Relaxed surfaces of MoS2 (P63/mmc)

Miller indices refer to the conventional cell with roughly a = 3.2 Å, c = 12.3 Å. A slab's termination, or an adsorbate's site, needn't be the most stable one. Unless it was free, the lattice is the bulk crystal's, which may come from another functional.

A (10-13) slab (10 Mo and 20 S atoms), relaxed in r2SCAN+D4:
30
Lattice="3.1741 0 0 1.5871 14.9625 0 0 0 24.7185" pbc="T T F"
S 3.174 1.88 6.312
S 3.174 9.746 6.894
Mo 1.587 8.345 7.824
S 3.174 13.82 7.791
Mo 3.174 0.637 8.017
S 1.587 6.062 8.21
S 1.587 1.473 9.592
Mo 3.174 6.811 9.904
S 1.587 8.682 10.048
S 1.587 12.26 10.136
Mo 3.174 14.053 10.26
S 3.174 4.508 10.55
S 1.587 14.834 11.878
Mo 1.587 5.279 12.188
S 3.174 7.074 12.295
S 3.174 10.73 12.423
Mo 1.587 12.526 12.531
S 1.587 2.97 12.84
S 3.174 13.297 14.168
Mo 3.174 3.751 14.458
S 1.587 5.545 14.582
S 1.587 9.122 14.67
Mo 3.174 10.994 14.815
S 3.174 1.369 15.126
S 1.587 11.742 16.508
Mo 1.587 2.205 16.701
S 3.174 3.985 16.927
Mo 1.587 9.46 16.894
S 3.174 8.058 17.825
S 1.587 0.962 18.407

A (10-12) slab (10 Mo and 20 S atoms), relaxed in r2SCAN+D4:
30
Lattice="3.1741 0 0 0 13.6416 0 0 0 26.7454" pbc="T T F"
S 1.587 9.103 6.59
S 1.587 1.271 7.314
Mo 0 7.888 7.753
S 0 5.704 8.518
Mo 1.587 0.339 9.206
S 0 12.189 9.284
S 0 8.6 9.887
Mo 1.587 6.729 10.06
S 0 1.429 10.618
S 1.587 4.566 11.08
Mo 0 12.838 11.683
S 1.587 11.053 11.87
S 1.587 7.391 12.374
Mo 0 5.6 12.564
S 1.587 0.238 13.148
S 0 3.433 13.598
Mo 1.587 11.713 14.182
S 0 9.922 14.371
S 0 6.26 14.875
Mo 1.587 4.474 15.063
S 0 12.747 15.665
S 1.587 2.242 16.127
Mo 0 10.584 16.685
S 1.587 8.713 16.858
Mo 0 3.332 17.539
S 1.587 5.124 17.461
S 1.587 11.609 18.227
Mo 1.587 9.425 18.992
S 0 2.4 19.432
S 0 8.21 20.155

A (31-43) slab (32 Mo and 64 S atoms), relaxed in r2SCAN+D4:
96
Lattice="11.4445 0 0 -2.2009 12.6925 0 0 0 26.1439" pbc="T T F"
S 1.436 9.393 6.23
S 1.987 2.936 6.786
S 8.697 1.185 7.487
S -1.235 7.562 7.534
Mo 7.098 2.788 7.592
Mo 3.035 9.073 7.763
S 8.721 4.26 8.112
S -1.24 10.489 8.088
S 7.064 7.391 8.195
S 5.574 1.045 8.277
Mo 3.776 2.622 8.254
Mo 0.604 8.93 8.422
S 3.9 7.236 8.828
S 7.068 10.417 8.794
Mo 1.058 2.482 8.901
S 5.564 4.081 8.906
Mo 8.853 8.793 9.022
S 2.645 0.778 9.175
Mo 9.275 2.364 9.526
S 3.908 10.337 9.464
S 11.043 0.762 9.719
S 0.89 7.032 9.748
Mo 5.78 8.68 9.666
S 2.639 3.949 9.817
S -0.397 3.753 10.317
Mo 6.13 2.2 10.362
S 0.889 10.17 10.375
S 7.93 0.604 10.513
S 9.254 6.938 10.486
Mo 2.628 8.505 10.557
S 7.931 3.609 11.117
S 9.252 9.975 11.072
Mo 3.087 2.029 11.177
S 6.144 6.824 11.172
Mo -0.435 8.354 11.316
S 4.868 0.424 11.358
Mo -0.002 1.897 11.843
S 6.146 9.829 11.761
S 4.862 3.453 11.961
S 3.063 6.638 11.987
Mo 7.922 8.22 12.007
S 1.744 0.269 12.107
Mo 8.367 1.753 12.588
S 3.062 9.698 12.587
S 1.744 3.308 12.703
Mo 4.814 8.076 12.747
S 10.125 0.129 12.779
S -0.002 6.486 12.766
Mo 5.31 1.594 13.397
S 10.126 3.184 13.378
S 8.38 6.362 13.441
S -0.001 9.541 13.364
Mo 1.757 7.917 13.556
S 4.861 12.664 13.557
S 8.38 9.401 14.037
Mo 2.202 1.45 14.136
S 7.061 3.032 14.157
S 5.262 6.217 14.183
Mo -1.318 7.773 14.301
S 1.778 12.534 14.383
Mo 10.559 1.316 14.828
S 5.256 9.246 14.786
S 3.98 2.846 14.972
S 2.193 6.061 15.027
Mo 7.037 7.641 14.967
S -1.329 12.388 15.072
Mo 7.496 1.165 15.587
S 2.194 9.066 15.631
S 0.87 2.732 15.658
S -0.924 5.917 15.827
Mo 3.994 7.47 15.782
S 7.034 12.192 15.769
S 7.485 5.721 16.327
S 9.234 2.638 16.396
S -0.919 8.908 16.425
Mo 4.344 0.99 16.478
Mo 0.849 7.306 16.618
S 4.015 12.025 16.68
S 7.479 8.892 16.969
Mo 1.271 0.877 17.122
S 4.56 5.589 17.238
Mo 9.066 7.188 17.243
S 6.224 2.434 17.316
S 0.855 11.946 17.35
Mo 9.52 0.74 17.722
S 3.06 2.279 17.949
Mo 6.348 7.048 17.89
S 4.55 8.625 17.867
S 1.403 5.41 18.032
S 9.163 11.873 18.056
Mo 7.089 0.597 18.381
S -0.086 2.108 18.61
Mo 3.026 6.882 18.551
S 1.427 8.485 18.657
S 8.137 6.734 19.358
S 8.688 0.277 19.914

A (31-42) slab (32 Mo and 64 S atoms), relaxed in r2SCAN+D4:
96
Lattice="11.4445 0 0 -5.2821 12.5775 0 0 0 26.5641" pbc="T T F"
S -1.627 9.336 6.556
S 1.979 3.031 6.736
S 8.67 1.334 7.549
Mo 7.056 2.935 7.549
S 8.702 4.424 7.973
S 7.145 7.62 7.967
Mo -0.033 9.118 8.111
Mo 3.77 2.826 8.226
S -4.307 10.557 8.346
S 5.555 1.242 8.352
S 3.997 7.471 8.643
S 5.555 4.325 8.788
Mo -2.456 9.019 8.778
Mo 1.049 2.716 8.872
S 4 10.53 9.056
S 2.636 1.036 9.254
S 0.837 7.354 9.29
Mo 5.783 8.926 9.387
Mo 9.257 2.631 9.505
S 2.623 4.245 9.7
S 0.842 10.49 9.728
S -0.413 1.049 9.794
Mo 2.713 8.849 10.035
S -0.41 4.068 10.206
S -2.177 7.208 10.221
Mo 6.117 2.53 10.355
S 7.913 0.942 10.605
S -2.177 10.383 10.647
Mo -0.439 8.729 10.934
S 7.921 3.978 11.02
S 6.186 7.164 10.96
Mo 3.074 2.408 11.175
S 6.184 10.231 11.358
S 4.855 0.818 11.457
S 3.078 7.092 11.655
Mo -3.503 8.628 11.7
Mo -0.016 2.312 11.846
S 4.848 3.878 11.873
S 3.076 10.125 12.056
S 1.732 0.705 12.209
Mo 4.855 8.537 12.402
S -0.007 6.949 12.472
Mo 8.353 2.217 12.604
S 1.728 3.775 12.618
S 10.111 0.606 12.892
S -0.006 10.045 12.886
Mo 1.745 8.434 13.145
S -1.33 3.691 13.302
S 8.373 6.853 13.262
Mo 5.298 2.11 13.419
S 7.049 0.499 13.679
S -3.068 9.938 13.672
S 5.314 6.769 13.947
Mo -1.311 8.327 13.961
S 7.05 3.595 14.092
Mo 2.187 2.007 14.163
S 5.311 9.839 14.356
S 3.966 0.419 14.508
S 2.195 6.666 14.691
Mo 7.059 8.232 14.718
Mo 10.546 1.916 14.864
S 3.965 3.452 14.909
S 2.188 9.726 15.107
S 0.859 0.313 15.206
Mo 3.969 8.136 15.389
S -0.878 6.566 15.544
Mo 7.482 1.815 15.63
S 0.857 3.38 15.604
S 9.22 0.161 15.917
S -0.87 9.602 15.959
Mo 0.926 8.014 16.209
S 9.22 3.336 16.343
S 7.453 6.476 16.358
Mo 4.33 1.696 16.529
S 6.201 0.055 16.836
S 7.456 9.496 16.771
S 4.42 6.299 16.864
Mo -2.215 7.913 17.059
Mo 1.26 1.618 17.177
S 6.206 3.19 17.274
S 4.407 9.508 17.31
S 3.042 0.015 17.508
Mo 5.994 7.828 17.692
Mo 9.499 1.525 17.786
S 1.488 6.219 17.776
S 3.046 3.073 17.921
S 1.487 9.303 18.212
S 6.068 12.565 18.218
Mo 3.273 7.718 18.338
Mo 7.076 1.426 18.454
S -0.102 2.924 18.597
S -1.659 6.12 18.591
Mo -0.013 7.61 19.015
S -1.628 9.21 19.015
S 5.064 7.513 19.828
S 8.67 1.208 20.008

A (31-41) slab (32 Mo and 64 S atoms), relaxed in r2SCAN+D4:
96
Lattice="11.4445 0 0 3.0812 12.508 0 0 0 26.6932" pbc="T T F"
S 12.886 9.45 6.376
S 5.079 3.13 6.959
Mo 10.128 3.097 7.777
S 11.762 1.509 7.879
S 10.215 7.833 7.887
Mo 3.039 9.335 7.939
S 11.78 4.613 8.097
S 10.209 10.795 8.094
Mo 6.868 3.019 8.464
S 7.071 7.714 8.575
Mo 12.058 9.275 8.611
S 8.654 1.448 8.698
S 7.074 10.791 8.78
S 8.641 4.564 8.925
Mo 4.143 2.964 9.107
S 3.91 7.643 9.223
Mo 8.857 9.221 9.224
S 3.919 10.798 9.469
S 5.724 1.307 9.606
Mo 0.897 2.934 9.747
S 5.716 4.543 9.831
Mo 5.788 9.174 9.875
S 2.672 1.374 10.141
S 12.341 7.555 10.162
S 2.681 4.41 10.345
S 12.341 10.753 10.391
Mo 9.206 2.877 10.605
Mo 2.635 9.116 10.778
S 9.26 7.556 10.905
S 11.004 1.318 10.96
S 9.259 10.64 11.115
S 11.005 4.374 11.173
Mo 6.161 2.812 11.427
S 6.153 7.526 11.605
Mo 11.017 9.063 11.552
S 7.941 1.242 11.818
S 6.153 10.58 11.809
S 7.935 4.324 12.03
Mo 3.071 2.768 12.103
Mo 7.93 9.015 12.26
S 3.069 7.436 12.426
S 4.817 1.182 12.569
S 3.068 10.552 12.641
S 4.818 4.275 12.777
Mo 11.441 2.72 12.869
Mo 4.82 8.964 13.003
S 11.448 7.389 13.224
S 1.755 1.131 13.257
S 11.45 10.494 13.437
S 1.758 4.236 13.469
Mo 8.385 2.661 13.69
Mo 13.209 8.905 13.824
S 8.387 7.35 13.917
S 10.137 1.073 14.052
S 8.388 10.443 14.125
S 10.136 4.189 14.268
Mo 5.275 2.61 14.434
Mo 10.134 8.857 14.59
S 5.27 7.302 14.663
S 7.052 1.045 14.884
S 5.264 10.383 14.876
Mo 2.189 2.562 15.141
S 7.052 4.099 15.088
Mo 7.045 8.813 15.266
S 2.2 7.251 15.52
S 3.946 0.985 15.578
S 13.645 10.307 15.733
S 3.946 4.069 15.788
Mo 10.57 2.509 15.915
Mo 4 8.748 16.088
S 0.864 0.872 16.302
S 10.524 7.215 16.349
S 12.309 4.07 16.531
S 10.534 10.251 16.553
Mo 7.417 2.451 16.818
S 7.49 7.082 16.862
Mo 12.308 8.691 16.946
S 7.481 10.318 17.087
S 9.286 0.827 17.224
Mo 4.348 2.404 17.469
S 9.295 3.982 17.471
Mo 9.062 8.661 17.586
S 4.564 7.061 17.769
S 6.131 0.834 17.914
S 4.551 10.177 17.995
Mo 1.147 2.35 18.082
S 6.134 3.911 18.118
Mo 6.338 8.606 18.23
S 2.996 0.83 18.599
S 12.87 7.012 18.596
Mo 10.166 2.29 18.754
S 2.99 3.792 18.806
S 12.888 10.116 18.814
Mo 3.077 8.528 18.917
S 8.126 8.495 19.734
S 11.764 2.175 20.317

A (11-22) slab (16 Mo and 32 S atoms), relaxed in r2SCAN+D4:
48
Lattice="5.4978 0 0 0 12.8819 0 0 0 26.8851" pbc="T T F"
S 4.177 8.957 6.57
S 2.9 2.186 7.681
Mo 0.59 8.641 7.715
S 0.746 0.357 8.373
S 1.839 6.814 8.363
Mo 3.905 8.325 8.866
Mo 4.602 1.845 8.966
S 0.752 3.417 9.159
S 1.847 9.873 9.199
S 4.594 6.376 9.929
S 3.622 12.818 10.032
Mo 1.825 1.495 10.299
Mo 0.92 7.901 10.426
S 3.619 2.994 10.822
S 4.602 9.477 10.755
S 1.828 5.996 11.534
S 0.926 12.49 11.485
Mo 4.578 1.077 11.936
Mo 3.653 7.517 11.887
S 0.926 2.581 12.252
S 1.83 9.014 12.327
S 4.571 5.612 13.025
S 3.674 12.056 13.076
Mo 1.841 0.692 13.428
Mo 0.908 7.106 13.457
S 4.573 8.624 13.809
S 3.676 2.186 13.86
S 1.822 5.218 14.633
S 0.919 11.666 14.558
Mo 3.669 6.721 14.949
Mo 4.594 0.281 14.998
S 0.921 1.802 15.351
S 1.823 8.19 15.4
S 4.628 4.804 16.063
S 3.645 11.203 16.13
Mo 1.828 12.779 16.459
Mo 0.924 6.303 16.586
S 4.624 7.862 16.853
S 3.653 1.422 16.956
S 1.997 4.381 17.726
S 0.902 10.807 17.686
Mo 3.644 5.953 17.919
Mo 4.342 12.355 18.02
S 0.91 0.984 18.522
S 2.003 7.441 18.512
S 5.346 5.613 19.204
Mo 2.158 12.039 19.171
S 4.07 11.723 20.315

A (11-20) slab (16 Mo and 32 S atoms), relaxed in r2SCAN+D4:
48
Lattice="5.4978 0 0 0 12.4847 0 0 0 27.2766" pbc="T T F"
S 4.116 9.365 6.511
S 0.2 3.121 7.703
Mo 0.53 9.364 7.699
S 3.554 1.542 8.818
S 3.554 4.699 8.818
S 1.783 7.778 8.803
S 1.783 10.95 8.803
Mo 3.848 9.364 8.893
Mo 1.905 3.121 9.029
Mo 4.626 3.121 10.401
S 4.546 7.758 10.419
S 4.546 10.97 10.42
S 0.923 1.541 10.537
S 0.923 4.7 10.536
Mo 0.867 9.364 10.509
S 3.723 1.587 12.021
S 3.723 4.656 12.021
Mo 3.606 9.364 12.019
Mo 1.876 3.121 12.094
S 1.781 7.805 12.065
S 1.781 10.922 12.066
Mo 4.638 3.121 13.633
S 4.524 7.807 13.6
Mo 0.86 9.363 13.644
S 4.525 10.921 13.6
S 0.973 1.564 13.676
S 0.973 4.678 13.676
S 3.717 1.563 15.211
S 3.717 4.679 15.211
Mo 3.622 9.364 15.183
Mo 1.892 3.121 15.258
S 1.775 7.829 15.256
S 1.775 10.898 15.255
S 4.575 7.784 16.74
S 4.575 10.943 16.74
Mo 4.631 3.121 16.767
S 0.952 1.515 16.857
S 0.952 4.726 16.857
Mo 0.872 9.364 16.875
Mo 3.593 9.364 18.248
Mo 1.65 3.12 18.383
S 3.715 1.534 18.474
S 3.714 4.707 18.474
S 1.944 7.785 18.459
S 1.944 10.943 18.459
Mo 4.968 3.12 19.578
S 5.298 9.364 19.574
S 1.381 3.12 20.766
